Relaxed structures from a DFT study of an adlayer of MeCp on Ru(0001)

They can include metastable forms and reference structures, such as a clean host or a free molecule. Learned potentials proposed many of the starting structures, and made any amorphous part.

A slab (C24H28Ru100), relaxed in rev-vdW-DF2 with the first 50 atoms held:
152
Lattice="13.5531 0 0 -6.7765 11.7373 0 0 0 25" pbc="T T F"
Ru 0 1.565 6
Ru 2.711 1.565 6
Ru 5.421 1.565 6
Ru 8.132 1.565 6
Ru 10.842 1.565 6
Ru -1.355 3.912 6
Ru 1.355 3.912 6
Ru 4.066 3.912 6
Ru 6.777 3.912 6
Ru 9.487 3.912 6
Ru -2.711 6.26 6
Ru 0 6.26 6
Ru 2.711 6.26 6
Ru 5.421 6.26 6
Ru 8.132 6.26 6
Ru -4.066 8.607 6
Ru -1.355 8.607 6
Ru 1.355 8.607 6
Ru 4.066 8.607 6
Ru 6.776 8.607 6
Ru -5.421 10.955 6
Ru -2.711 10.955 6
Ru 0 10.955 6
Ru 2.711 10.955 6
Ru 5.421 10.955 6
Ru 1.355 0.782 8.138
Ru 4.066 0.782 8.138
Ru 6.777 0.782 8.138
Ru 9.487 0.782 8.138
Ru 12.198 0.782 8.138
Ru 0 3.13 8.138
Ru 2.711 3.13 8.138
Ru 5.421 3.13 8.138
Ru 8.132 3.13 8.138
Ru 10.843 3.13 8.138
Ru -1.355 5.477 8.138
Ru 1.355 5.477 8.138
Ru 4.066 5.477 8.138
Ru 6.777 5.477 8.138
Ru 9.487 5.477 8.138
Ru -2.711 7.825 8.138
Ru 0 7.825 8.138
Ru 2.711 7.825 8.138
Ru 5.421 7.825 8.138
Ru 8.132 7.825 8.138
Ru -4.066 10.172 8.138
Ru -1.355 10.172 8.138
Ru 1.355 10.172 8.138
Ru 4.066 10.172 8.138
Ru 6.777 10.172 8.138
Ru 10.844 1.569 10.242
Ru 0.005 1.564 10.268
Ru 2.712 1.565 10.27
Ru 5.42 1.571 10.26
Ru 8.133 1.572 10.272
Ru -1.359 3.923 10.275
Ru 1.364 3.914 10.261
Ru 4.061 3.901 10.274
Ru 6.778 3.91 10.295
Ru 9.476 3.906 10.273
Ru -2.716 6.268 10.289
Ru -0.003 6.269 10.273
Ru 2.705 6.253 10.262
Ru 5.42 6.256 10.279
Ru 8.125 6.262 10.259
Ru -4.076 8.613 10.265
Ru -1.356 8.607 10.261
Ru 1.357 8.61 10.266
Ru 4.078 8.607 10.275
Ru 6.773 8.61 10.267
Ru -2.709 10.949 10.286
Ru -5.421 10.955 10.291
Ru 0.006 10.955 10.275
Ru 2.712 10.953 10.297
Ru 5.416 10.95 10.261
Ru 1.369 0.77 12.322
Ru 4.078 0.795 12.325
Ru 6.751 0.815 12.315
Ru 12.213 0.775 12.308
Ru -0.003 3.12 12.35
Ru 5.412 3.125 12.33
Ru 10.825 3.132 12.345
Ru -1.388 5.476 12.314
Ru 4.074 5.471 12.309
Ru 6.742 5.453 12.322
Ru 9.488 5.493 12.319
Ru 2.716 7.82 12.313
Ru -4.075 10.211 12.324
Ru 1.393 10.15 12.334
Ru 4.055 10.158 12.315
Ru 9.483 0.758 12.392
Ru 1.394 5.472 12.369
Ru -2.697 7.824 12.416
Ru 0.005 7.817 12.387
Ru 5.403 7.805 12.422
Ru 8.127 7.825 12.356
Ru -1.347 10.208 12.354
Ru 6.763 10.184 12.437
Ru 2.722 3.114 12.46
Ru 8.11 3.14 12.464
C 10.348 1.473 14.425
C 0.264 4.395 14.408
C -0.213 9.222 14.431
C 8.973 1.034 14.5
C 1.799 2.629 14.535
C 0.363 2.95 14.472
C 10.395 2.942 14.451
C 1.603 4.976 14.476
C 6.411 7.452 14.485
C -2.005 7.7 14.525
C -0.526 7.808 14.497
C 7.711 8.136 14.457
C -2.536 9.04 14.47
C 7.396 9.582 14.51
C 5.967 9.746 14.532
C -1.437 10.016 14.49
C 8.135 2.252 14.555
C 8.993 3.403 14.562
C 2.562 3.846 14.588
C 5.335 8.406 14.563
H -0.638 4.94 14.709
H 11.189 0.857 14.762
H 9.128 5.566 14.781
H 6.296 6.425 14.838
H -3.524 9.306 14.85
H 0.755 9.627 14.751
H 2.168 1.683 14.94
H -5.474 10.323 14.931
H 8.674 0.097 14.972
H -0.388 2.32 14.951
H 7.14 2.264 15.004
H 11.169 3.454 15.035
H 4.438 4.842 15.038
H 1.79 5.899 15.034
H -2.518 6.88 15.03
H 0.115 7.108 15.033
H 8.543 7.731 15.044
H 3.262 8.839 15.033
H 5.475 10.613 14.98
H 4.343 0.11 15.07
H 6.114 0.182 15.165
H 3.72 7.13 15.223
H 4.462 3.084 15.286
C 8.672 4.683 15.276
H 7.587 4.851 15.321
C -1.532 11.264 15.328
C 3.835 3.984 15.381
C 4.074 8.163 15.352
H 9.066 4.648 16.31
H 4.26 8.332 16.43
H -1.579 11.01 16.405
H 3.598 4.138 16.452

A slab (C24H28Ru100), relaxed in rev-vdW-DF2 with the first 50 atoms held:
152
Lattice="13.5531 0 0 -6.7765 11.7373 0 0 0 25" pbc="T T F"
Ru 0 1.565 6
Ru 2.711 1.565 6
Ru 5.421 1.565 6
Ru 8.132 1.565 6
Ru 10.842 1.565 6
Ru -1.355 3.912 6
Ru 1.355 3.912 6
Ru 4.066 3.912 6
Ru 6.777 3.912 6
Ru 9.487 3.912 6
Ru -2.711 6.26 6
Ru 0 6.26 6
Ru 2.711 6.26 6
Ru 5.421 6.26 6
Ru 8.132 6.26 6
Ru -4.066 8.607 6
Ru -1.355 8.607 6
Ru 1.355 8.607 6
Ru 4.066 8.607 6
Ru 6.776 8.607 6
Ru -5.421 10.955 6
Ru -2.711 10.955 6
Ru 0 10.955 6
Ru 2.711 10.955 6
Ru 5.421 10.955 6
Ru 1.355 0.782 8.138
Ru 4.066 0.782 8.138
Ru 6.777 0.782 8.138
Ru 9.487 0.782 8.138
Ru 12.198 0.782 8.138
Ru 0 3.13 8.138
Ru 2.711 3.13 8.138
Ru 5.421 3.13 8.138
Ru 8.132 3.13 8.138
Ru 10.843 3.13 8.138
Ru -1.355 5.477 8.138
Ru 1.355 5.477 8.138
Ru 4.066 5.477 8.138
Ru 6.777 5.477 8.138
Ru 9.487 5.477 8.138
Ru -2.711 7.825 8.138
Ru 0 7.825 8.138
Ru 2.711 7.825 8.138
Ru 5.421 7.825 8.138
Ru 8.132 7.825 8.138
Ru -4.066 10.172 8.138
Ru -1.355 10.172 8.138
Ru 1.355 10.172 8.138
Ru 4.066 10.172 8.138
Ru 6.777 10.172 8.138
Ru 6.773 8.607 10.249
Ru 0.006 1.558 10.296
Ru 2.707 1.558 10.257
Ru 5.422 1.566 10.278
Ru 8.132 1.562 10.278
Ru 10.842 1.566 10.268
Ru -1.35 3.92 10.278
Ru 1.353 3.916 10.257
Ru 4.063 3.914 10.267
Ru 6.778 3.918 10.267
Ru 9.484 3.912 10.265
Ru -2.711 6.255 10.301
Ru -0.005 6.25 10.27
Ru 2.712 6.268 10.286
Ru 5.419 6.264 10.27
Ru 8.125 6.252 10.274
Ru -4.071 8.604 10.271
Ru -1.363 8.609 10.26
Ru 1.356 8.611 10.268
Ru 4.064 8.617 10.271
Ru 2.71 10.946 10.267
Ru -5.412 10.95 10.267
Ru -2.716 10.953 10.269
Ru -0.002 10.955 10.279
Ru 5.425 10.953 10.269
Ru 1.347 0.764 12.31
Ru 6.774 0.783 12.306
Ru 9.503 0.784 12.336
Ru 12.229 0.752 12.32
Ru 2.708 3.128 12.313
Ru 5.407 3.144 12.338
Ru 10.841 3.139 12.315
Ru 4.056 5.512 12.326
Ru 9.488 5.489 12.314
Ru -2.747 7.806 12.319
Ru 0.003 7.834 12.312
Ru 2.715 7.808 12.314
Ru 5.434 7.844 12.317
Ru 8.103 7.83 12.316
Ru 6.792 10.141 12.316
Ru -1.361 10.154 12.345
Ru 4.053 0.772 12.423
Ru -0.004 3.09 12.407
Ru 8.118 3.148 12.429
Ru -1.374 5.478 12.45
Ru 1.354 5.474 12.358
Ru 6.77 5.507 12.426
Ru -4.082 10.15 12.44
Ru 1.378 10.169 12.439
Ru 4.094 10.158 12.424
C 9.541 0.395 14.447
C 5.756 3.375 14.448
C -1.771 10.378 14.449
C 4.795 0.1 14.476
C 3.384 0.375 14.531
C 7.136 2.856 14.485
C -0.641 3.353 14.497
C 0.764 3.687 14.457
C 8.053 3.964 14.534
C -1.394 4.627 14.536
C 5.879 4.837 14.48
C 0.914 5.152 14.466
C -0.449 5.712 14.547
C -3.118 9.786 14.498
C 2.144 9.844 14.544
C 1.632 11.187 14.491
C 3.975 11.303 14.467
C 7.267 5.223 14.571
C 3.626 9.905 14.569
C -4.118 10.818 14.58
H -0.194 7.872 14.674
H 1.547 3.022 14.832
H 5.067 5.483 14.83
H 4.942 11.686 14.812
H 5.539 0.788 14.876
H 7.383 1.877 14.892
H -1.026 2.436 14.948
H -3.305 8.775 14.871
H 0.658 11.457 14.898
H 2.971 1.27 15.001
H 9.516 1.339 15
H 4.951 2.886 15.005
H 9.036 3.898 15.006
H -2.378 4.713 15.004
H 1.721 5.616 15.045
H 1.613 9.02 15.025
H -0.959 9.93 15.031
H 8.759 6.708 15.085
H 4.175 7.879 15.103
H -6.14 11.418 15.087
C -0.696 7.035 15.208
H 7.079 7.269 15.245
H 5.498 9.06 15.239
H -1.767 7.27 15.251
H 7.731 9.674 15.251
C 7.741 6.402 15.381
C 4.418 8.918 15.385
C -5.382 10.673 15.384
H -0.289 7.029 16.238
H 7.757 6.142 16.457
H 4.192 9.045 16.462
H -5.164 10.816 16.46

A slab (C24H28Ru100), relaxed in rev-vdW-DF2 with the first 50 atoms held:
152
Lattice="13.5531 0 0 -6.7765 11.7373 0 0 0 25" pbc="T T F"
Ru 0 1.565 6
Ru 2.711 1.565 6
Ru 5.421 1.565 6
Ru 8.132 1.565 6
Ru 10.842 1.565 6
Ru -1.355 3.912 6
Ru 1.355 3.912 6
Ru 4.066 3.912 6
Ru 6.777 3.912 6
Ru 9.487 3.912 6
Ru -2.711 6.26 6
Ru 0 6.26 6
Ru 2.711 6.26 6
Ru 5.421 6.26 6
Ru 8.132 6.26 6
Ru -4.066 8.607 6
Ru -1.355 8.607 6
Ru 1.355 8.607 6
Ru 4.066 8.607 6
Ru 6.776 8.607 6
Ru -5.421 10.955 6
Ru -2.711 10.955 6
Ru 0 10.955 6
Ru 2.711 10.955 6
Ru 5.421 10.955 6
Ru 1.355 0.782 8.138
Ru 4.066 0.782 8.138
Ru 6.777 0.782 8.138
Ru 9.487 0.782 8.138
Ru 12.198 0.782 8.138
Ru 0 3.13 8.138
Ru 2.711 3.13 8.138
Ru 5.421 3.13 8.138
Ru 8.132 3.13 8.138
Ru 10.843 3.13 8.138
Ru -1.355 5.477 8.138
Ru 1.355 5.477 8.138
Ru 4.066 5.477 8.138
Ru 6.777 5.477 8.138
Ru 9.487 5.477 8.138
Ru -2.711 7.825 8.138
Ru 0 7.825 8.138
Ru 2.711 7.825 8.138
Ru 5.421 7.825 8.138
Ru 8.132 7.825 8.138
Ru -4.066 10.172 8.138
Ru -1.355 10.172 8.138
Ru 1.355 10.172 8.138
Ru 4.066 10.172 8.138
Ru 6.777 10.172 8.138
Ru -0.001 1.566 10.25
Ru 2.709 1.56 10.298
Ru 5.419 1.563 10.267
Ru 8.127 1.557 10.276
Ru 10.838 1.557 10.273
Ru -1.361 3.919 10.264
Ru 1.366 3.914 10.26
Ru 4.064 3.921 10.268
Ru 6.787 3.912 10.264
Ru 9.486 3.917 10.263
Ru -2.716 6.258 10.264
Ru -0.001 6.258 10.293
Ru 2.718 6.256 10.268
Ru 5.422 6.258 10.292
Ru 8.142 6.261 10.274
Ru -4.068 8.605 10.255
Ru -1.35 8.602 10.273
Ru 1.357 8.597 10.266
Ru 4.064 8.605 10.27
Ru 6.775 8.608 10.285
Ru -5.428 10.949 10.276
Ru 2.704 10.95 10.293
Ru -2.706 10.957 10.276
Ru 0.007 10.958 10.259
Ru 5.428 10.95 10.26
Ru 4.078 0.801 12.321
Ru 9.51 0.765 12.316
Ru 12.21 0.761 12.342
Ru 0.001 3.143 12.3
Ru 5.438 3.125 12.313
Ru 8.121 3.152 12.35
Ru -1.357 5.498 12.306
Ru 6.782 5.516 12.314
Ru -2.742 7.821 12.315
Ru -0.023 7.808 12.329
Ru 2.743 7.835 12.322
Ru 5.438 7.819 12.328
Ru 8.144 7.815 12.324
Ru -4.063 10.141 12.308
Ru -1.38 10.156 12.343
Ru 4.067 10.155 12.324
Ru 1.375 0.772 12.406
Ru 6.775 0.769 12.443
Ru 2.726 3.148 12.358
Ru 10.856 3.138 12.373
Ru 1.334 5.503 12.423
Ru 4.091 5.496 12.438
Ru 1.371 10.174 12.388
Ru 9.502 5.489 12.468
Ru 6.796 10.13 12.455
C 12.569 0.459 14.447
C 0.34 1.1 14.444
C 9.714 2.718 14.408
C -0.056 9.649 14.403
C 1.365 0.085 14.506
C 5.83 0.074 14.512
C 7.265 0.191 14.532
C 8.457 3.469 14.453
C 10.827 3.636 14.499
C 2.656 3.708 14.464
C 1.492 4.62 14.479
C 3.853 4.57 14.544
C 3.439 5.944 14.539
C 1.961 5.982 14.505
C -1.305 10.391 14.471
C 1.081 10.561 14.514
C 6.051 10.746 14.51
C 8.84 4.893 14.556
C 10.27 5.007 14.599
C 7.468 10.497 14.573
H 9.784 1.67 14.715
H 5.506 3.163 14.667
H 0.008 8.6 14.721
H 0.487 2.117 14.808
H 5.154 0.837 14.907
H 0.518 4.329 14.88
H 5.32 10.04 14.911
H 2.335 0.251 14.983
H 11.753 0.898 15.029
H 7.772 1.009 15.045
H 7.605 3.088 15.019
H -1.783 3.374 14.985
H 8.18 5.65 14.984
H -1.505 6.185 15.03
H 4.039 6.742 14.98
H 1.393 6.8 14.952
H -2.201 9.994 14.951
H 2.636 2.786 15.058
H -4.459 9.139 15.065
C 5.112 4.068 15.182
H 5.904 4.83 15.174
H -3.038 7.058 15.251
H 7.472 8.445 15.255
H 2.61 9.213 15.255
H 3.083 10.924 15.255
C -2.552 6.078 15.367
C 8.061 9.367 15.376
C 2.239 10.236 15.426
H 4.913 3.768 16.23
H -2.538 5.817 16.443
H -5.478 9.637 16.45
H 1.935 10.326 16.488

A slab (C24H28Ru100), relaxed in rev-vdW-DF2 with the first 50 atoms held:
152
Lattice="13.5531 0 0 -6.7765 11.7373 0 0 0 25" pbc="T T F"
Ru 0 1.565 6
Ru 2.711 1.565 6
Ru 5.421 1.565 6
Ru 8.132 1.565 6
Ru 10.842 1.565 6
Ru -1.355 3.912 6
Ru 1.355 3.912 6
Ru 4.066 3.912 6
Ru 6.777 3.912 6
Ru 9.487 3.912 6
Ru -2.711 6.26 6
Ru 0 6.26 6
Ru 2.711 6.26 6
Ru 5.421 6.26 6
Ru 8.132 6.26 6
Ru -4.066 8.607 6
Ru -1.355 8.607 6
Ru 1.355 8.607 6
Ru 4.066 8.607 6
Ru 6.776 8.607 6
Ru -5.421 10.955 6
Ru -2.711 10.955 6
Ru 0 10.955 6
Ru 2.711 10.955 6
Ru 5.421 10.955 6
Ru 1.355 0.782 8.138
Ru 4.066 0.782 8.138
Ru 6.777 0.782 8.138
Ru 9.487 0.782 8.138
Ru 12.198 0.782 8.138
Ru 0 3.13 8.138
Ru 2.711 3.13 8.138
Ru 5.421 3.13 8.138
Ru 8.132 3.13 8.138
Ru 10.843 3.13 8.138
Ru -1.355 5.477 8.138
Ru 1.355 5.477 8.138
Ru 4.066 5.477 8.138
Ru 6.777 5.477 8.138
Ru 9.487 5.477 8.138
Ru -2.711 7.825 8.138
Ru 0 7.825 8.138
Ru 2.711 7.825 8.138
Ru 5.421 7.825 8.138
Ru 8.132 7.825 8.138
Ru -4.066 10.172 8.138
Ru -1.355 10.172 8.138
Ru 1.355 10.172 8.138
Ru 4.066 10.172 8.138
Ru 6.777 10.172 8.138
Ru -0.005 1.559 10.273
Ru 2.714 1.564 10.27
Ru 5.417 1.563 10.267
Ru 8.127 1.57 10.278
Ru 10.841 1.556 10.264
Ru -1.362 3.91 10.283
Ru 1.356 3.906 10.293
Ru 4.064 3.906 10.258
Ru 6.769 3.919 10.295
Ru 9.471 3.917 10.265
Ru -2.709 6.263 10.265
Ru 0.003 6.266 10.273
Ru 2.708 6.256 10.251
Ru 5.419 6.258 10.269
Ru 8.121 6.26 10.263
Ru -4.061 8.606 10.282
Ru -1.353 8.608 10.289
Ru 1.351 8.599 10.264
Ru 4.065 8.607 10.283
Ru 6.776 8.598 10.28
Ru -5.428 10.953 10.252
Ru -2.709 10.956 10.267
Ru -0.01 10.957 10.254
Ru 2.712 10.955 10.279
Ru 5.423 10.958 10.268
Ru 1.364 0.751 12.35
Ru 6.774 0.759 12.321
Ru -0.008 3.13 12.304
Ru 5.421 3.143 12.317
Ru 8.084 3.115 12.323
Ru -1.344 5.476 12.32
Ru 4.073 5.463 12.309
Ru 9.482 5.476 12.343
Ru 5.398 7.836 12.315
Ru -2.709 7.867 12.33
Ru 4.08 10.144 12.317
Ru -4.049 10.17 12.318
Ru -1.352 10.173 12.32
Ru 1.333 10.188 12.311
Ru 6.773 10.168 12.313
Ru 4.1 0.759 12.432
Ru 9.479 0.756 12.364
Ru 2.722 3.094 12.43
Ru 10.848 3.13 12.352
Ru 1.346 5.457 12.403
Ru -0.041 7.843 12.441
Ru 2.696 7.816 12.374
Ru 8.117 7.851 12.374
Ru 12.185 0.766 12.458
Ru 6.773 5.486 12.472
C 1.838 0.929 14.444
C 9.815 2.266 14.409
C 9.149 7.071 14.419
C 3.185 0.34 14.495
C 9.879 0.812 14.487
C 2.041 2.394 14.482
C 3.454 2.666 14.534
C 11.159 2.81 14.469
C 9.098 5.611 14.454
C 0.592 5.72 14.466
C 1.993 6.082 14.463
C -0.186 6.98 14.498
C 2.114 7.551 14.476
C 7.811 7.605 14.513
C 0.737 8.086 14.547
C 11.308 0.445 14.589
C 4.182 1.375 14.577
C 12.075 1.656 14.55
C 7.663 5.26 14.557
C 6.881 6.461 14.609
H 8.926 2.823 14.717
H -3.515 7.645 14.709
H 1.296 3.073 14.898
H 0.213 4.807 14.931
H 2.774 5.435 14.863
H 4.409 10.041 14.931
H 1.039 10.213 14.879
H -3.415 11.06 14.859
H 9.118 0.244 15.027
H 1.039 0.459 15.024
H -0.492 1.74 15.005
H 6.203 2.002 15.047
H 3.881 3.557 14.999
H -2.158 3.755 14.963
H 7.314 4.33 15.011
H 9.852 5.05 15.009
H -1.18 7.034 14.952
H 4.98 7.43 14.997
H 7.584 8.568 14.977
H 2.889 8.026 15.09
H 5.925 0.253 15.197
H -0.612 9.642 15.207
H 6.018 10.732 15.227
H 4.99 5.674 15.296
C 0.451 9.366 15.281
C 4.94 10.931 15.318
C 5.466 1.24 15.352
C 5.592 6.591 15.37
H 0.718 9.253 16.35
H 5.271 1.365 16.435
H 5.809 6.781 16.439
H 4.687 11.027 16.392

A slab (C30H35Ru100), relaxed in rev-vdW-DF2 with the first 50 atoms held:
165
Lattice="13.5531 0 0 -6.7765 11.7373 0 0 0 25" pbc="T T F"
Ru 0 1.565 6
Ru 2.711 1.565 6
Ru 5.421 1.565 6
Ru 8.132 1.565 6
Ru 10.842 1.565 6
Ru -1.355 3.912 6
Ru 1.355 3.912 6
Ru 4.066 3.912 6
Ru 6.777 3.912 6
Ru 9.487 3.912 6
Ru -2.711 6.26 6
Ru 0 6.26 6
Ru 2.711 6.26 6
Ru 5.421 6.26 6
Ru 8.132 6.26 6
Ru -4.066 8.607 6
Ru -1.355 8.607 6
Ru 1.355 8.607 6
Ru 4.066 8.607 6
Ru 6.776 8.607 6
Ru -5.421 10.955 6
Ru -2.711 10.955 6
Ru 0 10.955 6
Ru 2.711 10.955 6
Ru 5.421 10.955 6
Ru 1.355 0.782 8.138
Ru 4.066 0.782 8.138
Ru 6.777 0.782 8.138
Ru 9.487 0.782 8.138
Ru 12.198 0.782 8.138
Ru 0 3.13 8.138
Ru 2.711 3.13 8.138
Ru 5.421 3.13 8.138
Ru 8.132 3.13 8.138
Ru 10.843 3.13 8.138
Ru -1.355 5.477 8.138
Ru 1.355 5.477 8.138
Ru 4.066 5.477 8.138
Ru 6.777 5.477 8.138
Ru 9.487 5.477 8.138
Ru -2.711 7.825 8.138
Ru 0 7.825 8.138
Ru 2.711 7.825 8.138
Ru 5.421 7.825 8.138
Ru 8.132 7.825 8.138
Ru -4.066 10.172 8.138
Ru -1.355 10.172 8.138
Ru 1.355 10.172 8.138
Ru 4.066 10.172 8.138
Ru 6.777 10.172 8.138
Ru 0.008 1.564 10.265
Ru 2.698 1.555 10.28
Ru 5.423 1.55 10.268
Ru 8.125 1.565 10.259
Ru 10.852 1.569 10.267
Ru -1.357 3.913 10.271
Ru 1.353 3.913 10.26
Ru 4.065 3.904 10.29
Ru 6.777 3.91 10.265
Ru 9.492 3.921 10.281
Ru -2.719 6.256 10.259
Ru 0.009 6.259 10.27
Ru 2.712 6.262 10.272
Ru 5.418 6.264 10.258
Ru 8.133 6.255 10.267
Ru -4.067 8.605 10.27
Ru -1.348 8.617 10.282
Ru 1.357 8.613 10.3
Ru 4.06 8.594 10.269
Ru 6.779 8.602 10.287
Ru 5.423 10.948 10.276
Ru -5.416 10.954 10.287
Ru -2.707 10.951 10.254
Ru -0.001 10.963 10.289
Ru 2.7 10.953 10.269
Ru 4.051 0.8 12.303
Ru 9.487 0.762 12.341
Ru 12.202 0.77 12.333
Ru 2.728 3.107 12.306
Ru 5.398 3.104 12.311
Ru 10.85 3.137 12.307
Ru 8.111 3.153 12.342
Ru -1.354 5.467 12.338
Ru 1.364 5.472 12.317
Ru 6.778 5.479 12.31
Ru -2.73 7.834 12.326
Ru 0.011 7.837 12.331
Ru 8.119 7.82 12.312
Ru 6.785 10.132 12.336
Ru -4.049 10.167 12.331
Ru 1.355 10.152 12.32
Ru 4.045 10.168 12.312
Ru 1.364 0.772 12.416
Ru 6.801 0.807 12.448
Ru 0.004 3.115 12.42
Ru 4.065 5.43 12.401
Ru 5.415 7.805 12.366
Ru -1.378 10.166 12.4
Ru 9.505 5.498 12.47
Ru 2.684 7.818 12.458
H -1.192 11.306 14.098
C 9.301 2.188 14.346
C -1.607 7.013 14.33
C 12.524 1.028 14.449
C -2.925 7.601 14.441
H 6.48 9.986 14.425
C 0.272 0.361 14.542
C 9.083 0.764 14.458
C -0.761 2.475 14.466
C 0.657 2.689 14.528
C 8.025 2.884 14.466
C -1.713 5.571 14.45
C 3.378 5.649 14.483
C 4.784 5.976 14.457
C 2.625 6.926 14.523
C 4.942 7.442 14.466
C 3.578 8.007 14.546
C 7.635 0.575 14.586
C 1.304 1.361 14.573
C 6.991 1.851 14.625
H 10.254 2.632 14.628
C 10.394 5.277 14.577
C 9.665 6.507 14.594
H -0.699 7.569 14.597
C -1.673 10.43 14.62
H -3.701 11.364 14.736
H 5.556 5.304 14.839
H 4.009 10.104 14.81
H 5.153 2.993 14.888
H -1.472 3.182 14.882
H 2.995 4.73 14.931
H -3.117 8.568 14.898
H 9.78 0.114 14.98
H 11.686 0.62 15.021
H 2.276 1.229 15.047
H 1.112 3.568 14.988
H 7.93 3.844 14.976
H -0.95 5.014 14.999
H 1.643 7.005 14.996
H 7.869 7.648 14.964
C 7.106 10.689 15.047
H 10.018 4.398 15.093
H 5.726 7.89 15.086
H -5.437 10.277 15.116
H 0.443 11.438 15.079
C 3.363 9.314 15.246
H 2.32 9.653 15.181
C -2.952 10.75 15.23
H 7.695 5.91 15.305
H 5.045 1.294 15.421
C 5.715 2.162 15.358
C 8.393 6.756 15.353
H 0.104 9.388 15.545
C -0.919 9.751 15.648
H 6.624 10.634 16.044
H 3.644 9.226 16.315
H 5.966 2.479 16.389
H 8.634 6.953 16.416
C -2.979 10.266 16.534
C -1.711 9.638 16.778
H -4.727 11.25 17.345
C -4.079 10.384 17.545
H -4.726 9.488 17.562
H -1.423 9.163 17.718
H -3.668 10.499 18.559

A slab (C30H35Ru100), relaxed in rev-vdW-DF2 with the first 50 atoms held:
165
Lattice="13.5531 0 0 -6.7765 11.7373 0 0 0 25" pbc="T T F"
Ru 0 1.565 6
Ru 2.711 1.565 6
Ru 5.421 1.565 6
Ru 8.132 1.565 6
Ru 10.842 1.565 6
Ru -1.355 3.912 6
Ru 1.355 3.912 6
Ru 4.066 3.912 6
Ru 6.777 3.912 6
Ru 9.487 3.912 6
Ru -2.711 6.26 6
Ru 0 6.26 6
Ru 2.711 6.26 6
Ru 5.421 6.26 6
Ru 8.132 6.26 6
Ru -4.066 8.607 6
Ru -1.355 8.607 6
Ru 1.355 8.607 6
Ru 4.066 8.607 6
Ru 6.776 8.607 6
Ru -5.421 10.955 6
Ru -2.711 10.955 6
Ru 0 10.955 6
Ru 2.711 10.955 6
Ru 5.421 10.955 6
Ru 1.355 0.782 8.138
Ru 4.066 0.782 8.138
Ru 6.777 0.782 8.138
Ru 9.487 0.782 8.138
Ru 12.198 0.782 8.138
Ru 0 3.13 8.138
Ru 2.711 3.13 8.138
Ru 5.421 3.13 8.138
Ru 8.132 3.13 8.138
Ru 10.843 3.13 8.138
Ru -1.355 5.477 8.138
Ru 1.355 5.477 8.138
Ru 4.066 5.477 8.138
Ru 6.777 5.477 8.138
Ru 9.487 5.477 8.138
Ru -2.711 7.825 8.138
Ru 0 7.825 8.138
Ru 2.711 7.825 8.138
Ru 5.421 7.825 8.138
Ru 8.132 7.825 8.138
Ru -4.066 10.172 8.138
Ru -1.355 10.172 8.138
Ru 1.355 10.172 8.138
Ru 4.066 10.172 8.138
Ru 6.777 10.172 8.138
Ru 0.006 6.261 10.248
Ru 0.002 1.567 10.26
Ru 2.701 1.569 10.26
Ru 5.427 1.568 10.276
Ru 8.125 1.567 10.263
Ru 10.848 1.567 10.276
Ru -1.355 3.916 10.267
Ru 1.343 3.91 10.269
Ru 4.06 3.908 10.29
Ru 6.785 3.909 10.268
Ru 9.486 3.914 10.294
Ru 5.419 6.248 10.262
Ru -2.718 6.256 10.259
Ru 2.717 6.259 10.28
Ru 8.129 6.258 10.268
Ru -4.068 8.613 10.274
Ru -1.35 8.605 10.264
Ru 1.364 8.612 10.283
Ru 4.065 8.61 10.258
Ru 6.771 8.604 10.297
Ru -5.416 10.94 10.286
Ru -2.718 10.938 10.265
Ru 2.709 10.95 10.262
Ru 5.422 10.945 10.271
Ru 0.01 10.962 10.29
Ru 4.049 0.763 12.303
Ru 9.493 0.778 12.317
Ru 12.181 0.787 12.327
Ru 10.835 3.129 12.308
Ru 2.703 3.163 12.308
Ru -1.34 5.478 12.339
Ru 1.352 5.46 12.313
Ru 4.034 5.461 12.329
Ru 6.783 5.481 12.316
Ru -2.722 7.817 12.336
Ru 0.02 7.827 12.311
Ru 8.122 7.842 12.316
Ru -1.331 10.146 12.339
Ru 6.813 10.147 12.328
Ru 1.359 10.183 12.323
Ru 1.354 0.814 12.365
Ru 6.778 0.811 12.371
Ru 8.134 3.139 12.412
Ru 5.387 3.171 12.429
Ru 9.501 5.488 12.44
Ru 2.676 7.81 12.366
Ru 5.433 7.822 12.373
Ru -4.023 10.19 12.426
Ru 4.061 10.154 12.434
Ru 0.003 3.132 12.451
H 3.808 0.378 14.229
H -0.739 10.665 14.213
C 0.117 0.357 14.367
C 12.394 1.062 14.432
C -1.736 5.584 14.437
C -1.726 7.035 14.368
C 4.066 7.321 14.4
C -3.081 7.513 14.434
C -3.023 10.986 14.357
H 9.408 0.597 14.528
C 1.196 1.322 14.466
C 6.531 1.383 14.483
C 7.808 2.092 14.524
C 5.471 2.416 14.503
C -0.833 2.49 14.52
C 7.556 3.505 14.506
C 6.094 3.711 14.49
C 10.397 5.183 14.518
C 2.804 8.056 14.493
C 5.185 8.244 14.481
C 3.177 9.482 14.496
C 4.608 9.605 14.526
C 0.593 2.666 14.583
C 9.569 6.362 14.564
H 4.13 6.277 14.733
H -0.867 7.64 14.655
C -1.714 10.38 14.672
H 7.007 11.046 14.659
H 4.491 2.241 14.948
H -1.538 3.201 14.946
H 5.626 4.6 14.919
H -3.375 8.465 14.858
H 2.497 10.228 14.916
H 11.539 0.651 14.968
H 2.119 1.113 15.004
H 8.222 4.199 15.001
H 10.109 4.232 14.966
H -0.967 5.059 15
H 6.097 7.995 15.023
H 5.114 10.422 15.035
H 6.414 0.5 15.116
C 9.025 1.46 15.127
H 2.37 3.78 15.112
H 7.436 6.041 15.065
H 1.326 6.603 15.136
H 9.849 2.174 15.245
C 1.315 3.685 15.424
H 0.871 4.685 15.358
C 8.325 6.59 15.396
C 1.704 7.598 15.411
H 8.078 7.664 15.363
H 0.865 8.308 15.369
C -3.851 10.639 15.523
H -4.895 10.896 15.669
C -1.775 9.772 15.913
H 8.777 1.036 16.12
H -0.956 9.266 16.426
C -3.1 9.926 16.439
H 1.299 3.371 16.486
H 8.519 6.33 16.454
H 2.061 7.558 16.459
H -3.568 8.241 17.7
C -3.585 9.344 17.728
H -4.615 9.659 17.948
H -2.947 9.651 18.572
